Relaxed surfaces of PbLa2Se4 (I-42d)

Miller indices refer to the conventional cell with roughly a = 9.1 Å, c = 9.1 Å. A slab's termination, or an adsorbate's site, needn't be the most stable one. Unless it was free, the lattice is the bulk crystal's, which may come from another functional.

A (100) slab (12 La, 6 Pb and 24 Se atoms), relaxed in r2SCAN+rVV10:
42
Lattice="9.0893 0 0 0 9.1183 0 0 0 29.3175" pbc="T T F"
Pb 6.976 4.047 7.917
Se 6.141 1.451 8.43
Se 0.583 3.367 8.428
La 3.325 2.297 9.29
Se 4.05 5.189 9.348
Se 2.762 8.521 9.444
La 1.212 5.883 10.108
La 5.599 7.869 10.125
Se 7.308 5.176 10.559
Se 8.509 8.357 10.816
La 7.983 2.213 11.039
Se 5.076 1.642 11.732
Se 1.73 2.953 11.743
Pb 2.18 0.012 12.335
Pb 4.623 4.584 12.357
Se 1.748 6.131 13.042
Se 5.078 7.554 13.026
La 7.97 6.923 13.621
Se 7.334 3.964 13.902
Se 8.555 0.74 13.987
La 5.681 1.331 14.659
La 1.136 3.369 14.659
Se 2.806 0.74 15.33
Se 4.028 3.964 15.415
La 3.392 6.923 15.696
Se 0.525 6.131 16.276
Se 6.284 7.554 16.292
Pb 0.092 0.012 16.983
Pb 6.738 4.584 16.961
Se 6.286 1.642 17.586
Se 0.543 2.953 17.575
La 3.378 2.213 18.279
Se 2.853 8.357 18.501
Se 4.054 5.176 18.759
La 1.06 5.883 19.209
La 5.763 7.869 19.193
Se 8.6 8.521 19.874
La 8.037 2.297 20.028
Se 7.312 5.189 19.969
Se 5.221 1.451 20.887
Se 1.689 3.367 20.889
Pb 4.386 4.047 21.401

A (100) slab (12 La, 6 Pb and 24 Se atoms), relaxed in r2SCAN+rVV10 with the first 14 atoms held:
42
Lattice="9.0893 0 0 0 9.1183 0 0 0 28.64" pbc="T T F"
Pb 2.272 0 12.379
Pb 4.545 4.559 12.379
Se 1.762 6.15 13.057
Se 5.055 7.527 13.057
La 7.953 6.839 13.605
Se 8.579 0.678 13.97
Se 7.328 3.882 13.97
La 5.681 1.226 14.659
La 1.136 3.333 14.659
Se 2.783 0.678 15.347
Se 4.034 3.882 15.347
La 3.408 6.839 15.712
Se 0.511 6.15 16.261
Se 6.306 7.527 16.261
Pb 0.007 0.426 7.982
Pb 6.81 4.133 7.982
Se 6.175 1.395 8.253
Se 0.642 3.164 8.253
Se 4.111 5.182 9.026
Se 2.706 8.496 9.026
La 3.408 2.28 9.25
La 1.318 5.814 10.158
La 5.499 7.864 10.158
Se 7.432 5.211 10.524
Se 8.474 8.466 10.524
La 7.953 2.28 11.372
Se 5.05 1.532 11.621
Se 1.767 3.028 11.621
Pb 0.161 0.031 17.221
Pb 6.656 4.528 17.221
Se 6.171 1.642 17.6
Se 0.646 2.917 17.6
Se 3.973 5.231 18.412
Se 2.844 8.447 18.412
La 3.408 2.28 19.14
La 1.09 5.814 19.261
La 5.727 7.864 19.261
Se 7.274 5.19 19.898
Se 8.633 8.487 19.898
La 7.953 2.28 20.131
Se 5.336 1.097 21.027
Se 1.481 3.462 21.027

A (112) slab (12 La, 6 Pb and 24 Se atoms), relaxed in r2SCAN+rVV10 with the first 18 atoms held:
42
Lattice="7.8883 0 0 0 12.8953 0 0 0 26.501" pbc="T T F"
Se 5.053 1.62 11.252
Se 1.109 8.052 11.252
Se 3.681 10.317 11.535
Se 7.626 12.249 11.535
Se 2.165 4.843 11.996
Se 6.109 4.828 11.996
La 0.079 2.479 12.541
La 4.023 7.193 12.541
Se 2.36 0.646 13.383
Se 6.304 9.025 13.383
La 1.297 10.416 13.399
La 5.241 12.15 13.399
Pb 3.978 3.224 13.899
Pb 0.034 6.448 13.899
Se 6.379 1.604 14.966
Se 2.435 8.067 14.966
Se 1.063 3.87 15.249
Se 5.007 5.802 15.249
Se 5.982 3.476 7.908
Se 2.038 6.195 7.908
Se 0.823 11.13 8.223
Se 4.767 11.436 8.223
La 6.708 0.787 8.896
La 2.764 8.884 8.896
La 3.757 4.255 9.515
La 7.701 5.416 9.515
Se 1.139 2.537 9.664
Se 5.083 7.134 9.664
Pb 6.688 9.952 9.934
Pb 2.743 12.615 9.934
Se 3.566 11.295 15.941
Se 7.51 11.272 15.941
La 1.563 0.903 16.234
La 5.507 8.769 16.234
La 6.597 4.014 17.037
La 2.653 5.657 17.037
Se 3.842 2.807 17.418
Se 7.787 6.865 17.418
Pb 5.708 0.336 17.498
Pb 1.764 9.336 17.498
Se 7.875 1.858 18.541
Se 3.931 7.813 18.541

A (110) slab (16 La, 8 Pb and 32 Se atoms), relaxed in r2SCAN+rVV10 with the first 18 atoms held:
56
Lattice="7.8883 0 0 -2.5848 14.8585 0 0 0 28.5353" pbc="T T F"
Se 4.195 6.362 12.648
Se -1.042 13.791 12.648
Se 2.869 2.647 12.663
Se 5.521 10.076 12.663
La -0.046 1.358 13.523
La 2.606 8.787 13.523
Se 6.888 4.23 13.622
Se 1.652 11.66 13.622
Pb 3.944 0 14.268
Pb -1.292 7.429 14.268
Se 1.622 6.079 14.914
Se 4.274 13.508 14.914
La 4.007 4.214 15.013
La -1.23 11.643 15.013
Se 1.813 1.903 15.872
Se 5.757 1.903 15.887
Se 0.52 9.332 15.887
Se 4.465 9.332 15.872
Pb 1.718 3.759 8.028
Se 4.111 2.206 8.373
Se -1.076 9.646 8.442
La 6.375 0.363 8.875
La 1.141 7.968 8.99
Se -0.742 5.701 9.327
Se 1.903 13.106 9.305
Se -2.029 13.331 9.324
Se 3.126 5.746 9.385
Se 0.36 2.409 10.144
La 2.689 0.433 10.39
La 5.363 8.008 10.397
Se 2.937 9.761 10.377
Pb -0.103 11.342 10.627
Pb 5.215 3.902 10.802
Se 5.617 0.551 11.716
La 3.904 12.432 11.694
La 1.266 5.07 11.842
Se 0.291 7.927 11.818
La 0.087 4.24 16.742
Se 0.35 13.529 16.731
Se 5.519 6.039 16.79
La 2.748 11.613 16.786
Pb 5.14 14.773 17.657
Pb 2.516 7.725 17.978
La 3.896 1.27 18.103
La -1.355 8.841 18.174
Se 5.614 11.717 18.154
Se 2.878 4.119 18.42
Se 6.667 2.708 19.173
Se 0.162 6.305 19.244
Se 1.289 10.106 19.219
Se 2.812 13.766 19.163
La 5.338 5.356 19.624
La 0.12 12.67 19.576
Se 4.455 8.005 20.129
Se 1.832 0.547 20.168
Pb 1.135 3.278 20.534

A (211) slab (12 La, 6 Pb and 24 Se atoms), relaxed in r2SCAN+rVV10 with the first 18 atoms held:
42
Lattice="7.8883 0 0 -0.0335 12.8747 0 0 0 26.7653" pbc="T T F"
Se 4.24 2.474 11.311
Se 0.292 8.903 11.316
Se 1.618 4.721 11.504
Se 5.487 6.571 11.541
Se 3.105 12.045 12.098
Se 7.049 12.053 12.111
Pb 1.326 1.628 12.547
La 5.299 9.614 12.512
Se 6.813 3.363 13.414
Se 2.915 7.95 13.36
La 3.898 4.91 13.512
Pb 0 6.458 13.477
La 5.224 0.826 13.872
La 1.355 10.482 14.013
Se 2.944 2.473 15.036
Se 6.859 8.918 15.032
Se 4.236 11.165 15.225
Se 0.251 0.14 15.261
Se 2.955 0.401 8.011
Se 4.466 5.28 8.433
Se 0.563 5.652 8.385
La 2.471 3.186 8.948
Pb 6.299 7.465 8.853
Se 0.019 1.527 9.583
Se 3.933 9.722 9.593
Pb 4.999 12.837 9.792
La 1.317 11.556 9.904
La 2.572 7.201 10.222
La 6.656 4.057 10.366
Se 5.677 5.693 15.671
Se 1.838 5.693 16.164
La 0.026 3.209 16.497
Pb 3.712 8.406 16.468
Se 5.521 1.33 17.147
La 6.556 11.244 17.133
Pb 2.662 0.254 17.224
Se 1.325 9.895 17.346
La 7.431 7.229 17.546
La 4.1 3.936 17.624
Se 1.807 2.443 18.715
Se 5.416 9.073 18.68
Se 6.655 4.711 18.836
